Relaxed surfaces of BAl6Mg10 (P-3m1)

Miller indices refer to the conventional cell with roughly a = 6.1 Å, c = 10.0 Å. A slab's termination, or an adsorbate's site, needn't be the most stable one. Unless it was free, the lattice is the bulk crystal's, which may come from another functional.

A (0001) slab (6 Al, 1 B and 10 Mg atoms), relaxed in r2SCAN:
17
Lattice="6.1396 0 0 -3.0698 5.317 0 0 0 21.6879" pbc="T T F"
Mg 0 1.762 7.124
Mg -1.544 4.436 7.124
Mg 1.544 4.436 7.124
Mg 3.07 1.772 7.211
Al 1.575 0.91 9.628
Al 4.564 0.91 9.628
Mg 0 3.545 9.65
Al 3.07 3.498 9.628
B 0 0 10.844
Mg 3.07 1.772 12.038
Al 0 1.819 12.059
Al -1.494 4.408 12.059
Al 1.494 4.408 12.059
Mg 0 3.545 14.476
Mg 1.526 0.881 14.564
Mg 4.614 0.881 14.564
Mg 3.07 3.555 14.564

A (0001) slab with H added as an adsorbate (6 Al, 1 B, 1 H and 10 Mg atoms), relaxed in r2SCAN with the first 9 atoms held:
18
Lattice="6.1396 0 0 -3.0698 5.317 0 0 0 21.6879" pbc="T T F"
Mg 0 1.762 5.874
Mg -1.544 4.436 5.874
Mg 1.544 4.436 5.874
Mg 3.07 1.772 5.961
Al 1.575 0.91 8.378
Al 4.564 0.91 8.378
Mg 0 3.545 8.4
Al 3.07 3.498 8.378
B 0 0 9.594
Mg 3.069 1.772 10.9
Al -0.001 1.72 10.97
Al -1.581 4.457 10.97
Al 1.58 4.457 10.969
Mg -0.001 3.544 13.273
Mg 1.53 0.884 13.499
Mg 4.606 0.884 13.498
Mg 3.068 3.547 13.498
H 3.068 5.316 14.35

A (0001) slab with H added as an adsorbate (6 Al, 1 B, 1 H and 10 Mg atoms), relaxed in r2SCAN with the first 9 atoms held:
18
Lattice="6.1396 0 0 -3.0698 5.317 0 0 0 21.6879" pbc="T T F"
Mg 0 1.762 5.874
Mg -1.544 4.436 5.874
Mg 1.544 4.436 5.874
Mg 3.07 1.772 5.961
Al 1.575 0.91 8.378
Al 4.564 0.91 8.378
Mg 0 3.545 8.4
Al 3.07 3.498 8.378
B 0 0 9.594
Mg 3.07 1.683 10.936
Al 0 1.735 10.959
Al -1.597 4.361 10.975
Al 1.597 4.361 10.975
Mg 3.07 3.442 13.427
Mg 1.531 0.764 13.546
Mg 4.609 0.764 13.546
Mg 0 3.434 13.458
H 0 1.676 14.385

A (0001) slab with H added as an adsorbate (6 Al, 1 B, 1 H and 10 Mg atoms), relaxed in r2SCAN with the first 9 atoms held:
18
Lattice="6.1396 0 0 -3.0698 5.317 0 0 0 21.6879" pbc="T T F"
Mg 0 1.762 5.874
Mg -1.544 4.436 5.874
Mg 1.544 4.436 5.874
Mg 3.07 1.772 5.961
Al 1.575 0.91 8.378
Al 4.564 0.91 8.378
Mg 0 3.545 8.4
Al 3.07 3.498 8.378
B 0 0 9.594
Mg 3.07 1.772 10.828
Al 0 1.775 10.931
Al -1.533 4.43 10.931
Al 1.533 4.43 10.931
Mg 0 3.545 13.305
Mg 1.5 0.866 13.446
Mg 4.64 0.866 13.446
Mg 3.07 3.585 13.446
H 3.07 1.772 14.175

A (0001) slab with N added as an adsorbate (6 Al, 1 B, 10 Mg and 1 N atoms), relaxed in r2SCAN with the first 9 atoms held:
18
Lattice="6.1396 0 0 -3.0698 5.317 0 0 0 21.6879" pbc="T T F"
Mg 0 1.762 5.874
Mg -1.544 4.436 5.874
Mg 1.544 4.436 5.874
Mg 3.07 1.772 5.961
Al 1.575 0.91 8.378
Al 4.564 0.91 8.378
Mg 0 3.545 8.4
Al 3.07 3.498 8.378
B 0 0 9.594
Al 0 1.93 10.793
Al -1.397 4.354 10.792
Al 1.397 4.354 10.792
Mg 3.07 1.776 11.168
Mg 3.07 5.314 13.02
N 3.07 1.772 13.19
Mg -1.43 2.716 13.521
Mg 1.43 2.716 13.521
Mg 0 5.196 13.514

A (0001) slab with N added as an adsorbate (6 Al, 1 B, 10 Mg and 1 N atoms), relaxed in r2SCAN with the first 9 atoms held:
18
Lattice="6.1396 0 0 -3.0698 5.317 0 0 0 21.6879" pbc="T T F"
Mg 0 1.762 5.874
Mg -1.544 4.436 5.874
Mg 1.544 4.436 5.874
Mg 3.07 1.772 5.961
Al 1.575 0.91 8.378
Al 4.564 0.91 8.378
Mg 0 3.545 8.4
Al 3.07 3.498 8.378
B 0 0 9.594
Al 1.511 4.289 10.76
Al 0.221 1.797 10.91
Al -1.541 4.459 10.96
Mg 3.281 1.603 11.432
Mg -1.068 2.899 13.418
Mg 2.245 3.569 13.416
Mg 1.343 0.767 13.499
N 3.195 1.834 13.536
Mg 4.065 0.398 14.558

A (0001) slab with N added as an adsorbate (6 Al, 1 B, 10 Mg and 1 N atoms), relaxed in r2SCAN with the first 9 atoms held:
18
Lattice="6.1396 0 0 -3.0698 5.317 0 0 0 21.6879" pbc="T T F"
Mg 0 1.762 5.874
Mg -1.544 4.436 5.874
Mg 1.544 4.436 5.874
Mg 3.07 1.772 5.961
Al 1.575 0.91 8.378
Al 4.564 0.91 8.378
Mg 0 3.545 8.4
Al 3.07 3.498 8.378
B 0 0 9.594
Mg 3.123 1.794 10.778
Al 0.104 1.879 10.789
Al -1.388 4.456 10.788
Al 1.535 4.422 10.969
N 1.664 4.494 12.788
Mg -1.433 2.708 13.227
Mg 0.219 0.116 13.335
Mg 3.086 0.086 13.383
Mg 1.627 2.613 13.381

A (0001) slab (6 Al, 1 B and 10 Mg atoms), relaxed in r2SCAN with the first 9 atoms held:
17
Lattice="6.1396 0 0 -3.0698 5.317 0 0 0 21.6879" pbc="T T F"
Mg 0 1.762 5.874
Mg -1.544 4.436 5.874
Mg 1.544 4.436 5.874
Mg 3.07 1.772 5.961
Al 1.575 0.91 8.378
Al 4.564 0.91 8.378
Mg 0 3.545 8.4
Al 3.07 3.498 8.378
B 0 0 9.594
Mg 3.071 1.778 10.838
Al 0.006 1.884 10.828
Al -1.434 4.384 10.829
Al 1.433 4.379 10.829
Mg -1.531 2.662 13.345
Mg 1.51 2.661 13.346
Mg -0.015 5.298 13.345
Mg 3.056 5.313 13.254

A (0001) slab with H added as an adsorbate (6 Al, 1 B, 1 H and 10 Mg atoms), relaxed in r2SCAN with the first 9 atoms held:
18
Lattice="6.1396 0 0 -3.0698 5.317 0 0 0 21.6879" pbc="T T F"
Mg 0 1.762 5.874
Mg -1.544 4.436 5.874
Mg 1.544 4.436 5.874
Mg 3.07 1.772 5.961
Al 1.575 0.91 8.378
Al 4.564 0.91 8.378
Mg 0 3.545 8.4
Al 3.07 3.498 8.378
B 0 0 9.594
Mg 3.064 1.769 10.767
Al -0.005 1.918 10.77
Al -1.412 4.353 10.771
Al 1.406 4.356 10.77
Mg 3.064 5.315 13.025
Mg 1.525 2.658 13.293
Mg 4.602 2.657 13.293
Mg -0.007 5.309 13.294
H -0.008 3.539 14.147
